Relaxed structures from a DFT study of interstitial W inside the layer in free-standing monolayer WSe2 (2H) under 2% biaxial compression

They can include metastable forms and reference structures, such as a clean host or a free molecule. Learned potentials proposed many of the starting structures, and made any amorphous part.

A slab (Se72W37, charge -1, net moment 1 μB), relaxed in HSE06:
109
Lattice="19.3288 0 0 -9.6644 16.7392 0 0 0 19" pbc="T T F"
Se -7.749 15.634 7.389
Se -0.004 2.21 7.51
Se 7.747 15.638 7.508
Se 6.451 1.869 7.809
Se 9.666 1.863 7.816
Se 12.885 1.863 7.81
Se 16.118 1.854 7.849
Se 14.494 4.649 7.81
Se -1.633 4.691 7.836
Se 1.639 4.68 7.835
Se 4.834 4.654 7.799
Se 8.055 4.653 7.815
Se 11.273 4.651 7.814
Se 6.445 7.439 7.817
Se 9.662 7.437 7.815
Se 12.885 7.437 7.816
Se -3.225 7.455 7.813
Se 0.001 7.455 7.807
Se 3.223 7.451 7.812
Se -4.822 10.227 7.806
Se -1.61 10.233 7.814
Se 1.607 10.232 7.812
Se 4.823 10.223 7.812
Se 8.052 10.226 7.799
Se 11.271 10.218 7.809
Se -6.431 12.978 7.843
Se -3.216 13.016 7.804
Se -0.002 13.017 7.814
Se 3.209 13.011 7.806
Se 6.431 12.98 7.834
Se -4.791 15.82 7.844
Se -1.604 15.802 7.805
Se 1.595 15.805 7.812
Se 4.785 15.808 7.834
Se 3.22 1.818 7.882
Se 9.701 13.043 7.882
W -9.632 16.719 8.363
W 6.493 0.024 9.501
W 12.854 0.007 9.499
W -1.558 2.801 9.501
W 1.546 2.797 9.501
W 4.869 2.819 9.501
W 8.057 2.794 9.5
W 11.278 2.792 9.5
W 14.488 2.795 9.5
W 0.006 5.612 9.501
W 3.245 5.598 9.501
W 6.437 5.578 9.5
W 9.664 5.58 9.5
W 12.886 5.576 9.5
W 16.085 5.604 9.5
W -4.832 8.377 9.5
W -1.608 8.376 9.5
W 1.608 8.378 9.5
W 4.831 8.37 9.5
W 8.052 8.376 9.5
W 11.273 8.365 9.5
W 6.439 11.13 9.5
W 9.658 11.113 9.501
W 12.89 11.105 9.501
W -3.217 11.163 9.501
W 0 11.159 9.5
W 3.213 11.158 9.5
W -4.803 13.932 9.501
W -1.611 13.944 9.5
W 1.607 13.944 9.5
W 4.807 13.928 9.499
W 8.015 14.003 9.5
W -7.98 14.116 9.501
W -6.55 16.595 9.501
W -0.006 16.735 9.5
W 6.459 16.687 9.499
W -9.632 16.72 10.627
Se 3.22 1.818 11.121
Se 9.701 13.043 11.12
Se 6.452 1.87 11.192
Se 9.667 1.862 11.184
Se 12.885 1.863 11.189
Se 16.117 1.854 11.151
Se 14.493 4.649 11.19
Se -1.633 4.69 11.165
Se 1.639 4.68 11.167
Se 4.834 4.654 11.202
Se 8.055 4.653 11.185
Se 11.273 4.651 11.185
Se 6.445 7.439 11.183
Se 9.662 7.437 11.185
Se 12.885 7.437 11.184
Se -3.225 7.455 11.188
Se 0.001 7.455 11.194
Se 3.223 7.451 11.188
Se -4.822 10.227 11.196
Se -1.609 10.233 11.187
Se 1.607 10.232 11.188
Se 4.823 10.223 11.188
Se 8.051 10.226 11.202
Se 11.271 10.218 11.192
Se -6.432 12.978 11.159
Se -3.215 13.016 11.198
Se -0.002 13.017 11.186
Se 3.209 13.011 11.193
Se 6.431 12.98 11.166
Se -4.791 15.82 11.159
Se -1.603 15.801 11.195
Se 1.596 15.804 11.187
Se 4.785 15.808 11.164
Se -0.005 2.208 11.491
Se 7.749 15.64 11.49
Se -7.752 15.636 11.611

A slab (Se72W37, charge -1, net moment 1 μB), relaxed in HSE06:
109
Lattice="19.3288 0 0 -9.6644 16.7392 0 0 0 19" pbc="T T F"
Se -0.061 2.389 7.28
Se -7.851 15.496 7.367
Se 1.638 4.912 7.536
Se 3.166 1.827 7.6
Se 6.479 1.843 7.631
Se 4.857 4.681 7.589
Se 3.244 7.553 7.633
Se -4.718 15.726 7.581
Se 9.72 1.855 7.726
Se 8.103 4.646 7.681
Se -1.669 4.791 7.7
Se 9.702 7.43 7.735
Se 6.477 7.463 7.664
Se -0.033 7.551 7.678
Se 8.068 10.23 7.728
Se -1.634 10.261 7.735
Se 1.596 10.291 7.695
Se 4.842 10.286 7.686
Se -6.417 12.93 7.73
Se -3.209 12.988 7.727
Se 0 13.037 7.727
Se -1.577 15.798 7.708
Se 12.955 1.845 7.824
Se 11.326 4.626 7.773
Se 14.518 4.589 7.812
Se 12.903 7.411 7.79
Se -3.253 7.473 7.767
Se -4.846 10.215 7.776
Se 11.278 10.212 7.778
Se 3.22 13.041 7.755
Se 9.589 13.005 7.802
Se 6.459 13.083 7.823
Se 1.626 15.814 7.765
Se 4.817 15.776 7.786
Se 16.175 1.732 7.936
Se 8.209 15.944 8.105
W 0.811 0.593 8.6
W 1.585 3.101 9.203
W -6.348 16.575 9.219
W 4.833 2.8 9.252
W 6.448 5.579 9.32
W 0.023 5.695 9.342
W 3.259 5.673 9.279
W 4.854 8.404 9.341
W -3.232 16.728 9.344
W 9.655 0.003 9.417
W 8.059 2.78 9.358
W -1.467 2.959 9.402
W 9.678 5.566 9.412
W -1.617 8.417 9.421
W 1.616 8.425 9.354
W 8.062 8.355 9.394
W 6.434 11.136 9.412
W -3.229 11.163 9.442
W -0.011 11.182 9.411
W 3.211 11.16 9.4
W 1.589 13.944 9.438
W 11.269 13.874 9.37
W -4.817 13.955 9.381
W -1.617 13.951 9.409
W 11.295 2.772 9.461
W 14.556 2.755 9.52
W -3.227 5.621 9.457
W 12.912 5.555 9.482
W 11.283 8.347 9.455
W -4.838 8.379 9.474
W 9.651 11.128 9.454
W -6.44 11.151 9.467
W 4.773 13.936 9.506
W 3.207 16.71 9.493
W 8.03 13.917 9.595
W 6.271 16.516 9.647
W 18.452 0.327 10.337
Se 3.167 1.847 10.817
Se -8.235 15.921 10.876
Se 6.381 1.878 10.993
Se 4.818 4.632 10.962
Se 8.019 4.637 11.042
Se 1.69 4.812 11.011
Se 6.427 7.411 11.033
Se 3.25 7.477 11.01
Se 9.625 1.863 11.099
Se 11.262 4.638 11.135
Se -1.56 4.767 11.103
Se 9.645 7.415 11.106
Se -3.202 7.477 11.141
Se 0.032 7.5 11.066
Se 1.605 10.232 11.079
Se 4.818 10.2 11.075
Se 8.031 10.184 11.11
Se 11.269 10.205 11.143
Se -1.605 10.257 11.118
Se -3.236 13.042 11.1
Se -0.03 13.024 11.113
Se 3.156 12.963 11.138
Se -6.444 13.067 11.103
Se -4.858 15.83 11.063
Se -1.655 15.828 11.074
Se 1.542 15.798 11.133
Se 12.898 1.846 11.175
Se 16.316 1.794 11.17
Se 0.193 2.317 11.23
Se 14.541 4.636 11.177
Se 12.887 7.426 11.157
Se -4.83 10.246 11.155
Se 6.365 12.89 11.162
Se 9.718 12.971 11.151
Se 4.641 15.71 11.297
Se 7.712 15.404 11.72

A slab (Se72W37, charge -2), relaxed in HSE06:
109
Lattice="19.3288 0 0 -9.6644 16.7392 0 0 0 19" pbc="T T F"
Se 0 2.215 7.287
Se -7.613 15.599 7.456
Se 7.614 15.599 7.456
Se 6.454 1.868 7.945
Se 12.875 1.868 7.945
Se 4.858 4.663 7.949
Se 14.471 4.663 7.949
Se -3.211 7.446 7.944
Se 3.212 7.446 7.944
Se 9.665 7.432 7.946
Se -4.803 10.209 7.939
Se 4.804 10.209 7.939
Se 8.043 10.215 7.906
Se 11.286 10.215 7.906
Se -6.38 12.957 7.903
Se -3.184 13.006 7.936
Se 3.184 13.007 7.936
Se 6.38 12.957 7.903
Se 9.665 13.014 7.856
Se -4.74 15.826 7.932
Se 4.741 15.826 7.932
W 9.665 16.692 7.907
Se 3.182 1.916 7.993
Se 9.665 1.864 7.977
Se 16.147 1.916 7.993
Se 8.062 4.649 7.964
Se 11.268 4.649 7.964
Se -1.642 4.652 7.996
Se 1.642 4.652 7.996
Se 0 7.426 7.958
Se 6.441 7.439 7.953
Se 12.888 7.439 7.953
Se -1.598 10.217 7.966
Se 1.599 10.217 7.966
Se 0 13.012 7.964
Se -1.588 15.808 7.966
Se 1.588 15.808 7.966
W -8.028 13.997 9.495
W 8.028 13.997 9.495
W 6.471 0.014 9.642
W 12.858 0.014 9.642
W -1.364 2.71 9.625
W 1.364 2.711 9.625
W 4.882 2.824 9.638
W 14.447 2.824 9.639
W 0 5.59 9.648
W 3.29 5.616 9.642
W 6.455 5.587 9.645
W 9.665 5.586 9.645
W 12.875 5.587 9.645
W 16.039 5.616 9.642
W -4.821 8.369 9.638
W 4.821 8.369 9.638
W 8.058 8.382 9.621
W 11.271 8.382 9.621
W -6.432 11.138 9.599
W 6.432 11.138 9.599
W -3.214 11.158 9.636
W 3.215 11.158 9.636
W 9.665 11.166 9.563
W -4.801 13.947 9.594
W -1.604 13.943 9.648
W 1.605 13.943 9.648
W 4.802 13.947 9.594
W -6.465 16.682 9.551
W 6.466 16.682 9.551
W 9.665 0.001 9.661
W 8.05 2.788 9.655
W 11.28 2.788 9.655
W -1.605 8.359 9.651
W 1.605 8.359 9.651
W 0 11.157 9.652
W 0.001 0.163 10.191
Se 3.168 1.857 11.226
Se 16.161 1.857 11.226
Se -6.47 13.03 11.226
Se 6.47 13.03 11.226
Se 9.665 13.077 11.173
Se 6.436 1.859 11.347
Se 9.665 1.867 11.341
Se 12.893 1.859 11.347
Se -1.654 4.614 11.27
Se 1.654 4.614 11.27
Se 4.854 4.657 11.335
Se 8.06 4.659 11.335
Se 11.269 4.659 11.335
Se 14.475 4.657 11.335
Se -3.223 7.446 11.346
Se 0 7.42 11.346
Se 3.224 7.446 11.346
Se 6.455 7.458 11.318
Se 9.665 7.46 11.314
Se 12.874 7.458 11.318
Se -4.84 10.236 11.312
Se -1.614 10.226 11.331
Se 1.614 10.226 11.331
Se 4.84 10.236 11.312
Se 8.071 10.263 11.282
Se 11.258 10.263 11.282
Se -3.235 13.022 11.318
Se 0 13.015 11.339
Se 3.235 13.022 11.318
Se -4.845 15.825 11.265
Se -1.612 15.805 11.339
Se 1.612 15.805 11.339
Se 4.846 15.825 11.265
Se -7.91 15.714 11.4
Se 7.911 15.714 11.399
Se 0 2.093 11.713

A slab (Se72W37, charge -2, net moment 2 μB), relaxed in HSE06:
109
Lattice="19.3288 0 0 -9.6644 16.7392 0 0 0 19" pbc="T T F"
Se -0.124 2.435 7.437
Se -7.814 15.435 7.388
Se -4.705 15.717 7.634
Se 3.075 1.84 7.717
Se 6.444 1.842 7.727
Se 4.82 4.657 7.706
Se 1.604 4.865 7.72
Se 3.221 7.526 7.741
Se 9.713 1.852 7.816
Se 8.083 4.631 7.775
Se -1.685 4.835 7.845
Se 6.457 7.434 7.752
Se 9.694 7.407 7.815
Se -0.033 7.546 7.803
Se 8.061 10.194 7.791
Se 11.294 10.175 7.835
Se -1.621 10.258 7.829
Se 1.601 10.286 7.787
Se 4.835 10.263 7.762
Se -6.399 12.896 7.776
Se 9.605 12.937 7.813
Se -3.191 12.98 7.797
Se 0.016 13.038 7.807
Se 3.236 13.049 7.832
Se 6.447 13.056 7.844
Se -1.567 15.799 7.787
Se 12.966 1.853 7.919
Se 11.322 4.62 7.867
Se 14.522 4.607 7.926
Se 12.908 7.402 7.88
Se -3.251 7.487 7.878
Se -4.833 10.206 7.855
Se 1.653 15.823 7.851
Se 4.87 15.807 7.877
Se 16.206 1.789 8.079
Se 8.26 15.912 8.167
W 0.788 0.541 8.576
W -6.344 16.549 9.267
W 4.793 2.777 9.366
W 8.042 2.766 9.449
W 1.495 3.064 9.404
W 6.429 5.559 9.42
W 3.249 5.665 9.41
W 4.844 8.39 9.43
W 11.271 13.82 9.403
W -4.811 13.942 9.434
W -3.237 16.714 9.42
W 9.665 -0.001 9.5
W 9.665 5.553 9.5
W 0.001 5.723 9.501
W 8.052 8.332 9.469
W 11.278 8.332 9.532
W -1.615 8.434 9.535
W 1.616 8.434 9.466
W 6.435 11.135 9.468
W 9.665 11.093 9.5
W 12.893 11.136 9.532
W -3.223 11.165 9.523
W 0 11.192 9.5
W 3.223 11.165 9.478
W -1.606 13.95 9.484
W 1.606 13.949 9.516
W 11.288 2.766 9.552
W 14.538 2.777 9.635
W -1.493 3.064 9.596
W 12.901 5.559 9.581
W -3.248 5.665 9.591
W -4.844 8.39 9.57
W 8.057 13.82 9.598
W 4.811 13.941 9.567
W 3.237 16.713 9.581
W 6.342 16.548 9.733
W 18.54 0.54 10.421
Se -8.261 15.914 10.834
Se 3.125 1.79 10.922
Se 6.365 1.854 11.082
Se 4.809 4.607 11.075
Se 8.008 4.621 11.133
Se 6.422 7.402 11.121
Se 3.252 7.487 11.123
Se 4.834 10.205 11.146
Se -4.871 15.808 11.123
Se -1.652 15.823 11.15
Se 9.617 1.852 11.185
Se 11.247 4.631 11.226
Se 1.686 4.836 11.156
Se 9.635 7.407 11.185
Se 12.873 7.434 11.248
Se 0.034 7.545 11.198
Se 8.035 10.175 11.165
Se 11.269 10.194 11.209
Se -4.835 10.263 11.238
Se -1.601 10.286 11.213
Se 1.621 10.258 11.172
Se 6.399 12.895 11.224
Se 9.724 12.937 11.188
Se -3.236 13.05 11.169
Se -0.016 13.038 11.194
Se 3.191 12.979 11.204
Se -6.448 13.057 11.157
Se 1.567 15.799 11.213
Se 12.886 1.842 11.274
Se 16.255 1.839 11.284
Se 14.51 4.657 11.295
Se -1.603 4.864 11.281
Se -3.22 7.526 11.26
Se 4.705 15.716 11.367
Se 0.126 2.433 11.561
Se 7.814 15.435 11.612

A slab (Se72W37, charge +2), relaxed in rev-vdW-DF2:
109
Lattice="19.4298 0 0 -9.7149 16.8267 0 0 0 19" pbc="T T F"
Se -0.001 2.1 7.635
Se -6.275 12.966 7.635
Se 6.272 12.966 7.632
Se 3.244 1.899 7.798
Se 6.485 1.87 7.795
Se 9.714 1.87 7.789
Se 12.943 1.871 7.795
Se 16.183 1.899 7.798
Se -1.643 4.74 7.787
Se 1.64 4.74 7.787
Se 4.868 4.678 7.788
Se 8.099 4.667 7.789
Se 11.328 4.667 7.79
Se 14.559 4.678 7.788
Se -3.233 7.478 7.783
Se -0.001 7.491 7.787
Se 3.231 7.478 7.782
Se 6.474 7.459 7.787
Se 9.714 7.463 7.795
Se 12.954 7.46 7.788
Se -4.809 10.224 7.787
Se 4.807 10.224 7.785
Se -1.606 10.27 7.788
Se 1.603 10.27 7.787
Se 8.069 10.255 7.797
Se 11.359 10.255 7.798
Se 9.715 13.034 7.815
Se -3.167 13.067 7.787
Se -0.002 13.076 7.782
Se 3.164 13.067 7.786
Se -8.055 15.912 7.817
Se -4.826 15.877 7.798
Se -1.607 15.893 7.788
Se 1.604 15.893 7.787
Se 4.823 15.877 7.797
Se 8.053 15.913 7.816
W 3.3 0.032 9.501
W 9.714 0.004 9.501
W 16.127 0.032 9.5
W -0.001 0.549 9.501
W 4.865 2.818 9.501
W 8.101 2.803 9.501
W 11.327 2.803 9.501
W 14.562 2.818 9.501
W -1.618 2.885 9.501
W 1.615 2.885 9.501
W -0.001 5.636 9.501
W 3.257 5.631 9.501
W 6.483 5.6 9.501
W 9.714 5.597 9.501
W 12.945 5.6 9.501
W 16.17 5.631 9.501
W -1.619 8.41 9.501
W 1.616 8.41 9.501
W 4.843 8.379 9.5
W 8.083 8.392 9.5
W 11.344 8.392 9.501
W 14.584 8.379 9.501
W 9.714 11.142 9.5
W -6.403 11.173 9.501
W -3.212 11.197 9.501
W -0.001 11.212 9.501
W 3.21 11.197 9.5
W 6.401 11.174 9.5
W -7.618 13.74 9.501
W 7.615 13.74 9.499
W -4.787 13.973 9.501
W -1.587 14.022 9.501
W 1.585 14.022 9.501
W 4.784 13.973 9.499
W 9.713 14.952 9.5
W -3.219 16.821 9.501
W 3.217 16.821 9.5
Se 3.244 1.899 11.204
Se 6.485 1.871 11.207
Se 9.714 1.87 11.213
Se 12.943 1.87 11.206
Se 16.183 1.898 11.204
Se -1.643 4.74 11.216
Se 1.641 4.74 11.216
Se 4.868 4.678 11.214
Se 8.099 4.667 11.212
Se 11.328 4.667 11.212
Se 14.559 4.678 11.214
Se -3.233 7.478 11.22
Se -0.001 7.491 11.215
Se 3.231 7.478 11.219
Se 6.474 7.46 11.214
Se 9.714 7.463 11.207
Se 12.953 7.46 11.214
Se -4.809 10.224 11.216
Se 4.807 10.224 11.215
Se -1.606 10.27 11.215
Se 1.604 10.27 11.214
Se 8.069 10.255 11.203
Se 11.358 10.256 11.204
Se 9.713 13.035 11.185
Se -3.167 13.067 11.216
Se -0.001 13.076 11.22
Se 3.165 13.067 11.215
Se -8.055 15.912 11.185
Se -4.826 15.877 11.204
Se -1.607 15.893 11.215
Se 1.605 15.893 11.214
Se 4.824 15.876 11.203
Se 8.052 15.911 11.184
Se -0.001 2.099 11.368
Se -6.275 12.966 11.368
Se 6.273 12.966 11.366

A slab (Se72W37, charge +1, net moment 1 μB), relaxed in rev-vdW-DF2:
109
Lattice="19.4298 0 0 -9.7149 16.8267 0 0 0 19" pbc="T T F"
Se -0.007 2.249 7.441
Se -7.803 15.703 7.463
Se 7.817 15.719 7.477
Se 6.475 1.873 7.783
Se 9.713 1.872 7.795
Se 12.95 1.874 7.784
Se 16.208 1.871 7.841
Se -1.648 4.727 7.81
Se 1.645 4.726 7.804
Se 4.859 4.671 7.788
Se 8.094 4.672 7.795
Se 11.331 4.673 7.794
Se 14.566 4.675 7.789
Se -3.243 7.497 7.789
Se 0 7.499 7.789
Se 3.242 7.495 7.792
Se 6.478 7.474 7.794
Se 9.713 7.471 7.792
Se 12.95 7.475 7.794
Se -4.847 10.273 7.786
Se -1.616 10.288 7.793
Se 1.619 10.289 7.793
Se 4.849 10.276 7.788
Se 8.096 10.271 7.786
Se 11.333 10.271 7.787
Se -6.46 13.044 7.822
Se -3.226 13.08 7.784
Se 0.002 13.087 7.792
Se 3.23 13.082 7.784
Se 6.467 13.051 7.822
Se 9.717 13.078 7.818
Se -4.816 15.894 7.806
Se -1.61 15.888 7.793
Se 1.612 15.889 7.792
Se 4.824 15.899 7.813
Se 3.208 1.861 7.854
W 0.017 0.039 8.342
W 6.497 0.014 9.5
W 9.716 0.001 9.501
W 12.931 0.016 9.501
W -1.545 2.831 9.501
W 1.522 2.843 9.501
W 4.874 2.811 9.501
W 8.09 2.802 9.501
W 11.336 2.804 9.501
W 14.553 2.811 9.501
W 0.003 5.639 9.502
W 3.259 5.631 9.502
W 6.474 5.606 9.501
W 9.713 5.606 9.501
W 12.951 5.607 9.501
W 16.166 5.637 9.501
W -1.62 8.423 9.502
W 1.619 8.425 9.502
W 4.86 8.415 9.501
W 8.098 8.408 9.501
W 11.33 8.407 9.5
W 14.57 8.414 9.501
W -3.236 11.218 9.501
W 0.001 11.221 9.502
W 3.237 11.221 9.501
W 6.471 11.181 9.5
W 9.714 11.195 9.499
W 12.963 11.177 9.5
W -4.827 14.014 9.5
W -1.616 14.016 9.501
W 1.62 14.018 9.501
W 4.831 14.013 9.5
W -8.09 14.064 9.499
W 8.098 14.07 9.499
W -6.515 16.733 9.499
W 6.523 16.764 9.5
W 0.017 0.039 10.653
Se 3.208 1.86 11.147
Se 6.474 1.872 11.218
Se 9.713 1.872 11.207
Se 12.95 1.874 11.218
Se 16.208 1.87 11.159
Se -1.648 4.726 11.192
Se 1.645 4.725 11.199
Se 4.86 4.67 11.215
Se 8.095 4.672 11.207
Se 11.331 4.673 11.208
Se 14.565 4.674 11.213
Se -3.243 7.497 11.214
Se 0 7.499 11.215
Se 3.242 7.495 11.212
Se 6.478 7.474 11.208
Se 9.714 7.471 11.209
Se 12.949 7.475 11.208
Se -4.847 10.274 11.215
Se -1.617 10.289 11.21
Se 1.619 10.29 11.211
Se 4.85 10.277 11.214
Se 8.097 10.271 11.214
Se 11.332 10.271 11.212
Se -6.46 13.045 11.177
Se -3.227 13.08 11.217
Se 0.002 13.087 11.211
Se 3.231 13.083 11.218
Se 6.468 13.051 11.178
Se 9.717 13.078 11.18
Se -4.817 15.894 11.194
Se -1.61 15.889 11.208
Se 1.612 15.889 11.21
Se 4.825 15.899 11.188
Se -7.803 15.703 11.535
Se 7.818 15.72 11.521
Se -0.007 2.248 11.559

A slab (Se72W37), relaxed in rev-vdW-DF2:
109
Lattice="19.4298 0 0 -9.7149 16.8267 0 0 0 19" pbc="T T F"
Se -0.002 2.23 7.48
Se -7.782 15.711 7.477
Se 7.783 15.713 7.48
Se 3.224 1.862 7.837
Se 6.478 1.874 7.789
Se 9.715 1.872 7.796
Se 12.951 1.874 7.79
Se 16.204 1.862 7.837
Se -1.645 4.718 7.815
Se 1.645 4.718 7.815
Se 4.861 4.674 7.79
Se 8.097 4.675 7.795
Se 11.333 4.675 7.795
Se 14.568 4.673 7.79
Se -3.24 7.493 7.79
Se 0 7.496 7.787
Se 3.24 7.493 7.791
Se 6.479 7.477 7.796
Se 9.715 7.477 7.795
Se 12.951 7.477 7.796
Se -4.845 10.273 7.789
Se -1.615 10.284 7.793
Se 1.616 10.284 7.793
Se 4.846 10.274 7.791
Se 8.099 10.28 7.789
Se 11.331 10.279 7.788
Se -6.451 13.042 7.813
Se 6.451 13.043 7.813
Se -3.222 13.078 7.784
Se 0.001 13.083 7.793
Se 3.223 13.078 7.786
Se 9.715 13.104 7.837
Se -4.805 15.892 7.813
Se -1.605 15.887 7.789
Se 1.606 15.886 7.79
Se 4.806 15.893 7.815
W 0.002 -0.001 8.359
W 6.512 0.008 9.5
W 9.715 -0.001 9.501
W 12.918 0.008 9.502
W -1.554 2.819 9.502
W 1.552 2.819 9.501
W 4.869 2.811 9.501
W 8.094 2.806 9.501
W 11.335 2.806 9.502
W 14.56 2.811 9.502
W 0 5.646 9.502
W 3.263 5.634 9.502
W 6.477 5.607 9.502
W 9.715 5.609 9.501
W 12.952 5.607 9.502
W 16.167 5.635 9.502
W -4.856 8.414 9.501
W -1.617 8.42 9.502
W 1.617 8.42 9.502
W 4.857 8.413 9.502
W 8.097 8.414 9.501
W 11.332 8.414 9.501
W -3.231 11.216 9.501
W 0 11.217 9.502
W 3.231 11.216 9.502
W 6.467 11.184 9.501
W 9.715 11.204 9.5
W 12.964 11.183 9.5
W -4.824 14.003 9.5
W -1.614 14.017 9.501
W 1.614 14.017 9.501
W 4.826 14.003 9.501
W -8.049 14.072 9.5
W 8.049 14.072 9.501
W -6.496 16.761 9.5
W 6.496 16.763 9.501
W -9.712 16.825 10.641
Se 3.224 1.861 11.164
Se 6.478 1.873 11.213
Se 9.715 1.872 11.206
Se 12.951 1.874 11.213
Se 16.204 1.862 11.166
Se -1.646 4.718 11.189
Se 1.645 4.717 11.189
Se 4.862 4.673 11.213
Se 8.097 4.675 11.207
Se 11.332 4.675 11.207
Se 14.568 4.673 11.213
Se -3.241 7.493 11.213
Se 0 7.496 11.218
Se 3.241 7.493 11.213
Se 6.479 7.477 11.207
Se 9.715 7.477 11.207
Se 12.951 7.478 11.206
Se -4.846 10.274 11.212
Se -1.616 10.285 11.21
Se 1.616 10.285 11.211
Se 4.847 10.274 11.213
Se 8.099 10.28 11.213
Se 11.332 10.28 11.212
Se -6.451 13.042 11.187
Se 6.452 13.043 11.189
Se -3.222 13.078 11.216
Se 0 13.084 11.21
Se 3.223 13.079 11.217
Se 9.715 13.104 11.164
Se -4.805 15.892 11.187
Se -1.606 15.886 11.212
Se 1.605 15.887 11.213
Se 4.806 15.893 11.188
Se -0.001 2.228 11.522
Se -7.782 15.711 11.523
Se 7.784 15.712 11.522

A slab (Se72W37, charge -1, net moment 1 μB), relaxed in rev-vdW-DF2:
109
Lattice="19.4298 0 0 -9.7149 16.8267 0 0 0 19" pbc="T T F"
Se 0 2.292 7.36
Se -7.712 15.677 7.456
Se 7.713 15.677 7.456
Se 3.21 1.89 7.932
Se 6.484 1.873 7.892
Se 9.715 1.873 7.915
Se 12.946 1.873 7.892
Se 16.22 1.89 7.932
Se -1.652 4.716 7.923
Se 1.652 4.716 7.923
Se 4.868 4.681 7.894
Se 8.099 4.675 7.91
Se 11.331 4.675 7.91
Se 14.561 4.681 7.894
Se -3.234 7.494 7.896
Se 0 7.492 7.894
Se 3.234 7.494 7.896
Se 6.477 7.476 7.907
Se 9.715 7.472 7.903
Se 12.953 7.476 7.907
Se -4.837 10.267 7.896
Se -1.612 10.283 7.909
Se 1.612 10.283 7.909
Se 4.837 10.267 7.896
Se 8.092 10.271 7.878
Se 11.338 10.271 7.878
Se -6.432 13.027 7.883
Se 6.432 13.027 7.883
Se -3.212 13.077 7.889
Se 0 13.083 7.907
Se 3.212 13.077 7.889
Se 9.715 13.088 7.87
Se -4.787 15.901 7.896
Se -1.6 15.888 7.905
Se 1.6 15.888 7.905
Se 4.787 15.901 7.895
W 0 0.013 8.027
W -8.064 14.079 9.525
W 8.064 14.079 9.525
W 6.506 0.01 9.608
W 9.715 0.001 9.62
W 12.924 0.01 9.607
W -1.454 2.77 9.577
W 1.454 2.77 9.577
W 4.886 2.821 9.601
W 8.091 2.802 9.617
W 11.339 2.802 9.617
W 14.544 2.821 9.601
W 0 5.642 9.603
W 3.281 5.642 9.608
W 6.478 5.609 9.613
W 9.715 5.61 9.615
W 12.952 5.609 9.613
W 16.149 5.642 9.608
W -4.851 8.412 9.612
W -1.613 8.415 9.616
W 1.613 8.415 9.616
W 4.851 8.412 9.612
W 8.1 8.418 9.604
W 11.33 8.418 9.604
W -3.232 11.219 9.609
W 0 11.22 9.618
W 3.232 11.219 9.609
W 6.468 11.189 9.591
W 9.715 11.213 9.571
W 12.962 11.188 9.591
W -4.83 14.014 9.582
W -1.613 14.017 9.614
W 1.613 14.017 9.614
W 4.83 14.014 9.582
W -6.513 16.761 9.552
W 6.513 16.761 9.552
W 0 0.091 10.329
Se 3.194 1.862 11.232
Se 16.236 1.862 11.232
Se 9.715 13.129 11.214
Se 6.468 1.868 11.326
Se 9.715 1.874 11.323
Se 12.962 1.868 11.326
Se -1.644 4.674 11.266
Se 1.644 4.674 11.266
Se 4.862 4.67 11.321
Se 8.096 4.677 11.321
Se 11.333 4.677 11.321
Se 14.568 4.67 11.321
Se -3.236 7.488 11.33
Se 0 7.478 11.33
Se 3.236 7.488 11.33
Se 6.482 7.484 11.315
Se 9.715 7.485 11.314
Se 12.947 7.484 11.314
Se -4.856 10.284 11.314
Se -1.62 10.285 11.321
Se 1.62 10.285 11.321
Se 4.856 10.284 11.314
Se 8.106 10.3 11.299
Se 11.323 10.3 11.299
Se -6.486 13.078 11.25
Se -3.242 13.089 11.316
Se 0 13.086 11.325
Se 3.242 13.089 11.316
Se 6.486 13.079 11.25
Se -4.853 15.905 11.267
Se -1.616 15.888 11.325
Se 1.616 15.888 11.325
Se 4.853 15.905 11.267
Se -7.905 15.768 11.486
Se 7.905 15.769 11.485
Se 0 2.143 11.64
